Relaxed structures from a DFT study of CH adsorbed on Ni/Si-terminated NiSi(010) (axes b < a < c)

They can include metastable forms and reference structures, such as a clean host or a free molecule. Learned potentials proposed many of the starting structures, and made any amorphous part.

A slab (CHNi40Si40), relaxed in rev-vdW-DF2 with the first 32 atoms held:
82
Lattice="11.2008 0 0 -5.6004 10.3126 0 0 0 22.5" pbc="T T F"
Ni 1.742 0.04 6
Ni 7.342 0.04 6
Si -0.473 0.931 6
Si 5.128 0.931 6
Ni 1.058 2.618 6
Ni 6.659 2.618 6
Si 3.273 3.509 6
Si 8.873 3.509 6
Ni 1.742 5.196 6
Ni 7.343 5.196 6
Si -0.473 6.087 6
Si 5.128 6.087 6
Ni 1.058 7.774 6
Ni 6.659 7.774 6
Si -2.328 8.666 6
Si 3.273 8.666 6
Si 2.328 1.647 7.682
Si 7.928 1.647 7.682
Ni -1.058 2.538 7.682
Ni 4.542 2.538 7.682
Si 0.473 4.225 7.682
Si 6.073 4.225 7.682
Ni -1.742 5.117 7.682
Ni 3.858 5.117 7.682
Si -3.273 6.803 7.682
Si 2.328 6.803 7.682
Ni -1.058 7.695 7.682
Ni 4.542 7.695 7.682
Si 0.473 9.382 7.682
Si 6.073 9.382 7.682
Ni -1.742 10.273 7.682
Ni 3.858 10.273 7.682
Si -0.442 0.909 9.333
Ni 1.068 2.632 9.347
Si 8.848 3.537 9.322
Ni 1.748 5.216 9.34
Ni 6.657 7.774 9.34
Ni 1.748 0.045 9.377
Ni 7.341 0.053 9.369
Si 5.124 0.944 9.37
Ni 6.662 2.631 9.392
Si 3.267 3.524 9.352
Ni 7.338 5.21 9.37
Si -0.478 6.099 9.361
Si 5.125 6.091 9.35
Ni 1.047 7.789 9.351
Si -2.334 8.672 9.355
Si 3.257 8.675 9.351
Ni -1.045 2.546 10.865
Si 8.008 1.654 11.035
Ni 4.512 2.557 11.044
Si 6.045 4.244 11.047
Si 0.469 4.254 11.008
Ni 3.862 5.128 11.044
Si 2.318 6.797 11.041
Ni -1.096 7.704 11.038
Ni 4.515 7.683 11.017
Si 6.051 9.343 11.016
Si 0.448 9.367 11.034
Ni 3.897 10.274 11.045
Si 2.31 1.662 11.059
Ni -1.719 5.11 11.056
Si -3.275 6.791 11.054
Ni -1.752 10.29 11.057
Ni 7.354 0.064 12.537
Ni 6.704 2.663 12.51
Ni 1.649 0.082 12.558
Si 5.253 0.942 12.624
Ni 0.953 2.669 12.569
Si 3.099 3.492 12.643
Ni 7.375 5.191 12.587
Ni 1.701 5.258 12.597
Ni 1.049 7.81 12.584
Ni 6.646 7.805 12.593
Si 8.891 3.418 12.726
Si -0.431 6.087 12.688
Si 5.229 6.051 12.684
Si 3.19 8.623 12.666
Si -2.446 8.673 12.67
Si 10.691 0.873 12.796
C -0.91 2.494 13.579
H -0.572 2.782 14.585

A slab (CHNi40Si40), relaxed in rev-vdW-DF2 with the first 32 atoms held:
82
Lattice="11.2008 0 0 -5.6004 10.3126 0 0 0 22.5" pbc="T T F"
Ni 1.742 0.04 6
Ni 7.342 0.04 6
Si -0.473 0.931 6
Si 5.128 0.931 6
Ni 1.058 2.618 6
Ni 6.659 2.618 6
Si 3.273 3.509 6
Si 8.873 3.509 6
Ni 1.742 5.196 6
Ni 7.343 5.196 6
Si -0.473 6.087 6
Si 5.128 6.087 6
Ni 1.058 7.774 6
Ni 6.659 7.774 6
Si -2.328 8.666 6
Si 3.273 8.666 6
Si 2.328 1.647 7.682
Si 7.928 1.647 7.682
Ni -1.058 2.538 7.682
Ni 4.542 2.538 7.682
Si 0.473 4.225 7.682
Si 6.073 4.225 7.682
Ni -1.742 5.117 7.682
Ni 3.858 5.117 7.682
Si -3.273 6.803 7.682
Si 2.328 6.803 7.682
Ni -1.058 7.695 7.682
Ni 4.542 7.695 7.682
Si 0.473 9.382 7.682
Si 6.073 9.382 7.682
Ni -1.742 10.273 7.682
Ni 3.858 10.273 7.682
Ni 7.349 0.06 9.34
Si -0.475 0.935 9.35
Ni 1.057 2.618 9.34
Si -0.442 6.066 9.332
Ni 1.068 7.789 9.347
Si -2.353 8.693 9.322
Ni 1.737 0.054 9.371
Si 5.122 0.943 9.362
Ni 6.647 2.632 9.351
Si 3.267 3.516 9.355
Si 8.857 3.518 9.351
Ni 1.749 5.201 9.377
Ni 7.341 5.209 9.369
Si 5.124 6.1 9.37
Ni 6.662 7.787 9.392
Si 3.267 8.679 9.352
Ni -1.045 7.703 10.864
Si 7.92 1.641 11.04
Ni -1.085 2.526 11.014
Ni 4.505 2.548 11.041
Si 0.45 4.188 11.015
Si 6.048 4.211 11.034
Ni -1.703 5.118 11.043
Si -3.192 6.81 11.034
Ni 4.512 7.712 11.045
Si 0.471 9.41 11.008
Si 6.044 9.4 11.046
Ni 3.861 10.284 11.043
Si 2.325 1.636 11.055
Ni 3.848 5.133 11.058
Si 2.309 6.818 11.059
Ni -1.718 10.267 11.057
Ni 7.356 5.219 12.537
Ni 6.705 7.819 12.51
Ni 1.774 0.034 12.586
Ni 7.304 0.103 12.597
Ni 1.043 2.649 12.593
Ni 6.653 2.655 12.585
Ni 1.647 5.238 12.558
Si 5.255 6.098 12.624
Ni 0.953 7.825 12.571
Si 3.1 8.649 12.643
Si -0.373 0.894 12.683
Si 5.173 0.932 12.688
Si 3.152 3.518 12.671
Si 8.794 3.466 12.667
Si -2.31 8.576 12.725
Si -0.512 6.03 12.796
C -0.909 7.652 13.578
H -0.569 7.935 14.586
